Relaxed structures: F-43m BAs(110) on P4mm PbTiO3(100)

5 cells of BAs(110) on 5 of PbTiO3(100), with [1-1-2] along [011]; the film is strained by +2.7% and −3.0% in the plane and +0.4% along its normal. The learned potential PET-MAD placed the film on the substrate, for up to three pairs of terminations. DFT then relaxed up to 6 Å on each side of the interface, with the rest of the substrate held and the rest of the film rigid, and the same atoms of each slab alone.

The strained slab of F-43m BAs(110) alone (70 As and 70 B atoms), relaxed in r2SCAN+rVV10:
140
Lattice="3.8953 4.1329 0 -11.686 8.2659 0 0 0 35.84" pbc="T T F"
As -1.331 2.529 6.721
As -6.785 5.009 6.721
As -2.11 5.836 6.721
As -7.564 8.315 6.721
As -8.343 11.621 6.721
B 0.032 1.078 7.267
B -0.747 4.385 7.267
B -6.202 6.864 7.267
B -1.527 7.691 7.267
B -6.98 10.17 7.267
B -2.42 2.429 8.58
B 2.254 3.255 8.58
As -3.955 3.844 8.595
As 0.72 4.67 8.595
B -3.2 5.735 8.58
As -4.734 7.15 8.595
B -8.653 8.214 8.58
B -3.978 9.041 8.58
As -10.188 9.629 8.595
As -5.513 10.456 8.595
B 0.302 1.186 10.302
As -1.25 2.61 10.279
B -5.152 3.666 10.302
B -0.477 4.493 10.303
As -6.704 5.09 10.279
As -2.029 5.916 10.279
B -5.931 6.972 10.303
As -7.483 8.396 10.279
B -6.71 10.279 10.303
As -8.262 11.703 10.279
B -2.417 2.429 11.982
B 2.258 3.255 11.982
As -3.972 3.852 11.981
As 0.702 4.678 11.981
B -3.196 5.735 11.982
As -4.751 7.158 11.981
B -8.649 8.215 11.982
B -3.975 9.041 11.982
As -10.204 9.638 11.981
As -5.53 10.464 11.981
B 0.31 1.189 13.679
As -1.245 2.612 13.678
B -5.143 3.669 13.679
B -0.469 4.495 13.679
As -6.699 5.092 13.678
As -2.024 5.918 13.678
B -5.922 6.975 13.679
As -7.478 8.398 13.678
B -6.701 10.281 13.679
As -8.257 11.704 13.678
B -2.417 2.429 15.376
B 2.258 3.255 15.376
As -3.972 3.852 15.375
As 0.702 4.678 15.375
B -3.196 5.735 15.376
As -4.751 7.158 15.375
B -8.649 8.215 15.376
B -3.975 9.041 15.376
As -10.204 9.638 15.375
As -5.53 10.464 15.375
B 0.31 1.189 17.073
As -1.245 2.612 17.072
B -5.143 3.669 17.073
B -0.469 4.495 17.073
As -6.699 5.092 17.072
As -2.024 5.918 17.072
B -5.922 6.975 17.073
As -7.478 8.398 17.072
B -6.701 10.281 17.073
As -8.257 11.704 17.072
B -2.417 2.429 18.769
B 2.258 3.255 18.769
As -3.972 3.852 18.769
As 0.702 4.678 18.769
B -3.196 5.735 18.769
As -4.751 7.158 18.769
B -8.649 8.215 18.769
B -3.975 9.041 18.769
As -10.204 9.638 18.769
As -5.53 10.464 18.769
B 0.31 1.189 20.466
As -1.245 2.612 20.465
B -5.143 3.669 20.466
B -0.469 4.495 20.466
As -6.699 5.092 20.465
As -2.024 5.918 20.465
B -5.922 6.975 20.466
As -7.478 8.398 20.465
B -6.701 10.281 20.466
As -8.257 11.704 20.465
B -2.417 2.429 22.163
B 2.258 3.255 22.163
As -3.972 3.852 22.162
As 0.702 4.678 22.162
B -3.196 5.735 22.163
As -4.751 7.158 22.162
B -8.649 8.215 22.163
B -3.975 9.041 22.163
As -10.204 9.638 22.162
As -5.53 10.464 22.162
B 0.31 1.189 23.86
As -1.245 2.612 23.859
B -5.143 3.669 23.86
B -0.469 4.495 23.86
As -6.699 5.092 23.859
As -2.024 5.918 23.859
B -5.922 6.975 23.86
As -7.478 8.398 23.859
B -6.701 10.281 23.86
As -8.257 11.704 23.859
B -2.422 2.429 25.538
B 2.253 3.255 25.538
B -3.201 5.735 25.538
B -8.654 8.215 25.538
B -3.98 9.041 25.538
As -3.978 3.851 25.555
As 0.696 4.678 25.555
As -4.757 7.158 25.555
As -10.211 9.637 25.555
As -5.536 10.464 25.555
As -1.224 2.607 27.247
As -6.678 5.087 27.247
As -2.003 5.913 27.247
As -7.457 8.393 27.247
As -8.236 11.7 27.247
B 0.306 1.188 27.264
B -5.147 3.668 27.264
B -0.473 4.495 27.264
B -5.926 6.975 27.264
B -6.705 10.281 27.264
B -2.684 2.334 28.575
B 1.99 3.161 28.575
B -3.463 5.64 28.575
B -8.917 8.12 28.575
B -4.242 8.947 28.575
As -4.044 3.781 29.104
As 0.63 4.608 29.104
As -4.823 7.088 29.104
As -10.277 9.567 29.104
As -5.602 10.394 29.104

The interface (70 As, 70 B, 75 O, 25 Pb and 25 Ti atoms), relaxed in r2SCAN+rVV10:
265
Lattice="3.8953 4.1329 0 -11.686 8.2659 0 0 0 56" pbc="T T F"
O 0.003 2.51 6.528
O -7.788 6.643 6.528
O -3.892 6.643 6.528
O 0.003 6.643 6.528
O -7.788 10.776 6.528
O -5.842 4.601 6.639
O -1.947 4.601 6.639
O 1.948 4.601 6.639
O -9.738 8.734 6.639
O -5.842 8.734 6.639
Ti -1.95 2.236 6.717
Ti 1.945 2.236 6.717
Ti -5.845 6.369 6.717
Ti -1.95 6.369 6.717
Ti -5.845 10.502 6.717
Pb 0 0.076 8.382
Pb -3.896 4.209 8.382
Pb 0 4.209 8.382
Pb -7.791 8.342 8.382
Pb -3.896 8.342 8.382
O -1.948 2.512 8.527
O 1.948 2.512 8.527
O -5.843 6.645 8.527
O -1.948 6.645 8.527
O -5.843 10.778 8.527
Ti -1.954 2.227 10.512
Ti 1.941 2.227 10.512
O 0.001 2.549 10.489
O -5.845 4.594 10.492
O -1.949 4.594 10.492
O 1.946 4.594 10.492
Ti -5.849 6.36 10.512
Ti -1.954 6.36 10.512
O -7.79 6.682 10.489
O -3.894 6.682 10.489
O 0.001 6.682 10.489
O -9.74 8.727 10.492
O -5.844 8.727 10.492
Ti -5.849 10.492 10.512
O -7.79 10.815 10.489
Pb 0 0.016 12.426
O -1.948 2.542 12.426
O 1.948 2.542 12.426
Pb -3.895 4.149 12.426
Pb 0 4.149 12.426
O -5.843 6.676 12.426
O -1.948 6.676 12.426
Pb -7.791 8.282 12.426
Pb -3.895 8.282 12.426
O -5.843 10.808 12.426
Ti -1.948 2.231 14.373
Ti 1.948 2.231 14.373
O 0 2.543 14.373
O -5.843 4.576 14.373
O -1.948 4.576 14.373
O 1.948 4.576 14.373
Ti -5.843 6.364 14.373
Ti -1.948 6.364 14.373
O -7.791 6.676 14.373
O -3.895 6.676 14.373
O 0 6.676 14.373
O -9.738 8.709 14.373
O -5.843 8.709 14.373
Ti -5.843 10.496 14.373
O -7.791 10.808 14.373
Pb 0 0.016 16.321
O -1.948 2.542 16.321
O 1.948 2.542 16.321
Pb -3.895 4.149 16.321
Pb 0 4.149 16.321
O -5.843 6.676 16.321
O -1.948 6.676 16.321
Pb -7.791 8.282 16.321
Pb -3.895 8.282 16.321
O -5.843 10.808 16.321
Ti -1.948 2.231 18.269
Ti 1.948 2.231 18.269
O 0 2.543 18.269
O -5.843 4.576 18.269
O -1.948 4.576 18.269
O 1.948 4.576 18.269
Ti -5.843 6.364 18.269
Ti -1.948 6.364 18.269
O -7.791 6.676 18.269
O -3.895 6.676 18.269
O 0 6.676 18.269
O -9.738 8.709 18.269
O -5.843 8.709 18.269
Ti -5.843 10.496 18.269
O -7.791 10.808 18.269
Pb -0.005 0.008 20.168
O -1.952 2.551 20.21
O 1.944 2.563 20.2
Pb -3.895 4.115 20.19
Pb -0.009 4.127 20.19
O -5.839 6.682 20.196
O -1.95 6.675 20.208
Pb -3.889 8.25 20.175
Pb -7.788 8.265 20.161
O -5.843 10.827 20.192
O -7.788 6.695 22.129
O -7.78 10.849 22.142
Ti -1.957 2.221 22.225
Ti 1.959 2.241 22.198
O 0 2.56 22.187
O -5.838 4.55 22.199
O -1.972 4.554 22.204
O 1.931 4.569 22.189
Ti -5.848 6.33 22.188
Ti -1.963 6.335 22.215
O -3.908 6.705 22.159
O -0.016 6.689 22.19
O -9.716 8.717 22.175
O -5.843 8.701 22.189
Ti -5.836 10.488 22.178
O -5.867 6.704 24.034
Pb -3.959 8.11 24.02
Pb -7.796 8.159 23.958
O -5.825 10.857 24.024
Pb -7.737 12.286 23.998
O -1.96 2.562 24.077
O 1.989 2.581 24.054
Pb -3.935 3.952 24.062
Pb 0.038 3.951 24.067
O -1.994 6.704 24.066
As -0.639 2.252 27.125
As -6.069 4.739 27.13
As -1.401 5.571 27.119
As -6.847 8.045 27.164
As -7.657 11.338 27.167
B -1.993 3.715 27.66
B 2.669 4.535 27.677
B -7.436 6.184 27.672
B -2.765 7.016 27.665
B -8.23 9.483 27.686
B 0.453 2.349 28.99
As -3.454 3.418 28.999
As 1.208 4.245 29.006
B -4.987 4.832 28.996
B -0.324 5.659 28.994
As -4.226 6.723 29.005
B -5.756 8.139 29.01
As -9.696 9.203 29.01
As -5.005 10.033 29.006
B -6.545 11.442 29.001
As -0.712 2.171 30.692
B -2.264 3.595 30.714
B 2.41 4.421 30.714
As -6.159 4.652 30.693
As -1.488 5.478 30.694
B -7.711 6.077 30.717
B -3.038 6.902 30.717
As -6.938 7.959 30.697
B -8.494 9.381 30.716
As -7.721 11.263 30.695
B 0.457 2.351 32.397
As -3.441 3.408 32.396
As 1.233 4.234 32.396
B -4.996 4.831 32.397
B -0.322 5.657 32.397
As -4.22 6.714 32.396
B -5.776 8.137 32.397
As -9.674 9.194 32.396
As -4.999 10.021 32.396
B -6.555 11.444 32.397
As -0.714 2.168 34.093
B -2.27 3.591 34.094
B 2.405 4.418 34.094
As -6.168 4.648 34.093
As -1.493 5.474 34.093
B -7.723 6.071 34.094
B -3.049 6.897 34.094
As -6.947 7.954 34.093
B -8.502 9.377 34.094
As -7.726 11.26 34.093
B 0.457 2.351 35.79
As -3.441 3.408 35.79
As 1.233 4.234 35.79
B -4.996 4.831 35.79
B -0.322 5.657 35.79
As -4.22 6.714 35.79
B -5.776 8.137 35.79
As -9.674 9.194 35.79
As -4.999 10.021 35.79
B -6.555 11.444 35.79
As -0.714 2.168 37.486
B -2.27 3.591 37.487
B 2.405 4.418 37.487
As -6.168 4.648 37.486
As -1.493 5.474 37.486
B -7.723 6.071 37.487
B -3.049 6.897 37.487
As -6.947 7.954 37.486
B -8.502 9.377 37.487
As -7.726 11.26 37.486
B 0.457 2.351 39.184
As -3.441 3.408 39.183
As 1.233 4.234 39.183
B -4.996 4.831 39.184
B -0.322 5.657 39.184
As -4.22 6.714 39.183
B -5.776 8.137 39.184
As -9.674 9.194 39.183
As -4.999 10.021 39.183
B -6.555 11.444 39.184
As -0.714 2.168 40.88
B -2.27 3.591 40.881
B 2.405 4.418 40.881
As -6.168 4.648 40.88
As -1.493 5.474 40.88
B -7.723 6.071 40.881
B -3.049 6.897 40.881
As -6.947 7.954 40.88
B -8.502 9.377 40.881
As -7.726 11.26 40.88
B 0.457 2.351 42.578
As -3.441 3.408 42.577
As 1.233 4.234 42.577
B -4.996 4.831 42.578
B -0.322 5.657 42.578
As -4.22 6.714 42.577
B -5.776 8.137 42.578
As -9.674 9.194 42.577
As -4.999 10.021 42.577
B -6.555 11.444 42.578
As -0.714 2.168 44.273
B -2.27 3.591 44.274
B 2.405 4.418 44.274
As -6.168 4.648 44.273
As -1.493 5.474 44.273
B -7.723 6.071 44.274
B -3.049 6.897 44.274
As -6.947 7.954 44.273
B -8.502 9.377 44.274
As -7.726 11.26 44.273
B 0.462 2.351 45.953
As -3.435 3.408 45.97
As 1.24 4.235 45.97
B -4.991 4.831 45.953
B -0.317 5.657 45.953
As -4.214 6.715 45.97
B -5.77 8.137 45.953
As -9.668 9.194 45.97
As -4.993 10.021 45.97
B -6.55 11.443 45.953
As -0.735 2.173 47.662
B -2.266 3.591 47.679
B 2.409 4.418 47.679
As -6.189 4.653 47.662
As -1.514 5.479 47.662
B -7.719 6.071 47.679
B -3.045 6.898 47.679
As -6.968 7.959 47.662
B -8.498 9.377 47.679
As -7.747 11.265 47.662
B 0.725 2.446 48.989
B -4.729 4.926 48.989
B -0.054 5.752 48.989
B -10.182 7.405 48.989
B -5.508 8.232 48.989
As -3.369 3.478 49.518
As 1.306 4.305 49.518
As -4.148 6.785 49.518
As -9.601 9.264 49.518
As -4.927 10.091 49.518
